Relaxed surfaces of HgAs2O6 (P-31m)

Miller indices refer to the conventional cell with roughly a = 4.8 Å, c = 5.0 Å. A slab's termination, or an adsorbate's site, needn't be the most stable one. Unless it was free, the lattice is the bulk crystal's, which may come from another functional.

A (11-20) slab (10 As, 5 Hg and 30 O atoms), relaxed in r2SCAN:
45
Lattice="5.0301 0 0 0 8.3916 0 0 0 25.6637" pbc="T T F"
O 2.218 1.981 6.594
O 2.218 6.411 6.594
Hg 2.352 0 6.789
O 1.365 4.196 7.463
As 2.391 2.851 8.057
As 2.391 5.54 8.057
O 3.578 4.196 8.313
O 3.475 1.646 8.864
O 3.475 6.745 8.864
O 1.393 2.598 9.498
O 1.393 5.794 9.498
O 1.516 0 9.775
As 2.518 1.369 10.389
Hg 4.974 4.196 10.433
As 2.518 7.023 10.389
O 3.568 0 10.988
O 3.518 2.621 11.3
O 3.518 5.771 11.3
O 1.499 1.583 11.913
O 1.499 6.809 11.913
O 1.483 4.196 12.258
Hg 0 0 12.832
As 2.515 2.794 12.832
As 2.515 5.598 12.832
O 3.547 4.196 13.406
O 3.531 1.583 13.751
O 3.531 6.809 13.751
O 1.512 2.621 14.364
O 1.512 5.771 14.364
O 1.462 0 14.675
Hg 0.056 4.196 15.231
As 2.512 1.369 15.275
As 2.512 7.023 15.275
O 3.514 0 15.889
O 3.637 2.598 16.165
O 3.637 5.794 16.165
O 1.555 1.646 16.8
O 1.555 6.745 16.8
O 1.452 4.196 17.35
As 2.64 2.851 17.606
As 2.64 5.54 17.606
O 3.665 4.196 18.2
Hg 2.678 0 18.875
O 2.812 1.981 19.07
O 2.812 6.411 19.07

A (10-10) slab (12 As, 6 Hg and 36 O atoms), relaxed in r2SCAN:
54
Lattice="6.9839 0 0 0.2618 6.979 0 0 0 26.7274" pbc="T T F"
Hg 1.939 5.229 6.824
O 0.729 3.613 6.906
O 3.152 6.846 6.896
As 0.219 3.504 8.562
O 4.048 5.19 8.63
O 6.818 5.273 8.635
As 3.662 6.96 8.551
O 0.435 1.728 8.676
O 3.179 1.757 8.666
O 4.898 0.083 9.541
O 5.705 3.407 9.555
O 1.586 3.581 9.691
O 2.297 6.88 9.68
As 1.812 1.741 9.845
As 5.43 5.235 9.78
Hg 5.314 1.732 11.211
O 4.283 4.969 11.22
O 6.561 5.521 11.217
O 0.673 1.483 11.27
O 2.969 1.982 11.269
Hg 1.929 5.246 11.354
As 5.42 5.238 12.622
As 1.825 1.741 12.672
O 5.741 3.443 12.821
O 4.861 0.054 12.854
O 1.517 3.533 12.862
O 2.371 6.928 12.899
O 6.817 5.286 13.829
O 0.425 1.701 13.865
O 3.185 1.792 13.907
O 4.066 5.18 13.873
As 7.101 3.493 14.055
As 3.768 6.975 14.105
Hg 0.275 6.967 15.373
O 4.643 0.265 15.508
O 5.957 3.252 15.458
Hg 3.612 3.502 15.517
O 1.269 3.752 15.458
O 2.627 6.692 15.511
As 3.496 -0.001 16.947
As 7.114 3.493 16.882
O 0.357 1.654 17.037
O 6.891 5.333 17.047
O 3.222 1.827 17.172
O 4.029 5.151 17.186
O 4.878 0.044 18.097
O 1.508 3.506 18.052
O 5.747 3.477 18.061
O 2.37 6.941 18.093
As 1.724 1.731 18.165
As 5.526 5.253 18.176
O 1.214 1.621 19.821
O 6.036 5.367 19.831
Hg 0.003 0.005 19.903

A (20-21) slab (12 As, 6 Hg and 36 O atoms), relaxed in r2SCAN:
54
Lattice="4.8449 0 0 2.4225 10.9 0 0 0 25.599" pbc="T T F"
O 0.433 0.333 6.439
O 2.749 7.2 6.842
Hg 2.767 9.195 6.799
O 3.321 2.192 7.499
As 4.488 1.078 7.758
O 3.926 5.311 8.064
As 2.493 6.365 8.343
O 6.467 10.534 8.64
O 5.809 7.206 8.759
O 1.535 4.91 8.853
O 0.62 1.542 9.151
As 4.884 5.833 9.496
Hg 2.54 2.979 9.704
O 3.398 6.942 9.745
O 3.905 10.009 10
As 4.853 0.078 10.261
O 4.275 4.367 10.45
O 3.36 1.028 10.756
O 6.355 9.629 11.028
O 5.484 6.238 11.184
As 4.828 10.505 11.494
O 0.93 0.687 11.699
Hg 2.429 7.636 11.849
O 1.514 3.763 11.942
As 4.863 4.792 12.144
O 4.251 9.038 12.427
O 3.347 5.678 12.689
O 3.92 3.404 12.91
O 3.016 0.044 13.172
As 2.405 4.29 13.455
Hg 4.838 1.446 13.75
O 5.754 5.319 13.657
O 6.337 8.395 13.9
As 4.862 9.477 14.105
O 1.783 2.844 14.415
O 3.335 10.353 14.571
O 3.907 8.054 14.843
O 2.992 4.715 15.149
As 2.414 9.004 15.338
O 5.785 9.973 15.599
O 3.869 2.14 15.854
Hg 4.727 6.103 15.895
As 2.383 3.249 16.103
O 1.803 7.54 16.448
O 5.733 4.172 16.746
O 1.458 1.876 16.84
O 3.222 9.448 16.959
As 4.774 2.717 17.256
O 3.341 3.771 17.535
As 2.779 8.004 17.841
O 3.947 6.89 18.1
O 4.518 1.882 18.757
Hg 6.923 10.787 18.8
O 1.989 8.749 19.16

A (10-12) slab (16 As, 8 Hg and 48 O atoms), relaxed in r2SCAN with the first 26 atoms held:
72
Lattice="4.8449 0 0 0 9.7837 0 0 0 30.9834" pbc="T T F"
O 0.917 5.764 12.311
O 1.506 1.12 12.725
As 2.422 2.68 12.975
O 3.011 4.402 13.128
O 4.256 9.542 13.542
As 0 1.48 13.694
O 0.917 3.039 13.944
Hg 0 5.172 14.413
O 1.506 8.179 14.358
O 3.339 2.165 14.468
O 3.928 7.305 14.882
As 0 8.864 15.132
O 0.589 0.803 15.285
O 1.834 5.943 15.699
As 2.422 7.665 15.851
O 3.339 9.224 16.101
O 3.928 4.581 16.515
Hg 2.422 1.573 16.57
O 0.917 8.35 16.625
O 1.506 3.706 17.039
As 2.422 5.266 17.289
O 3.011 6.988 17.442
O 4.256 2.344 17.856
As 0 4.066 18.008
O 0.917 5.625 18.258
O 1.506 0.982 18.672
O 2.932 3.707 6.758
O 1.769 1 6.981
As 2.01 2.579 7.638
O 3.837 9.218 7.734
Hg 3.499 5.299 7.931
O 0.642 3.346 8.184
O 1.403 8.311 8.194
As 2.348 0.019 8.516
O 2.907 1.837 8.94
O 4.214 6.829 9.1
As 4.778 8.665 9.176
O 0.852 0.415 9.526
O 1.523 5.57 10.019
O 3.26 9.26 10.035
Hg 0.002 2.469 10.195
O 3.928 4.69 10.536
As 0.028 6.254 10.778
O 0.537 7.976 10.799
O 1.843 3.343 11.385
As 2.416 5.08 11.516
O 3.353 6.638 11.752
O 3.923 1.969 12.195
Hg 2.412 8.765 12.182
O 3.344 4.776 18.789
Hg 0.01 7.764 18.801
O 3.914 0.108 19.232
As 0.007 1.666 19.467
O 0.579 3.403 19.599
As 2.394 0.491 20.205
O 1.885 8.553 20.184
O 3.34 2.056 20.448
Hg 2.42 4.276 20.789
O 4.008 7.27 20.948
O 0.899 1.175 20.964
O 1.571 6.33 21.457
As 2.489 7.865 21.808
O 3.054 9.7 21.884
O 4.361 4.908 22.044
As 0.074 6.726 22.467
O 1.78 3.4 22.8
O 1.019 8.218 22.789
Hg 3.769 1.446 23.053
O 3.431 7.311 23.249
As 0.413 4.167 23.345
O 0.654 5.746 24.002
O 4.336 3.039 24.226
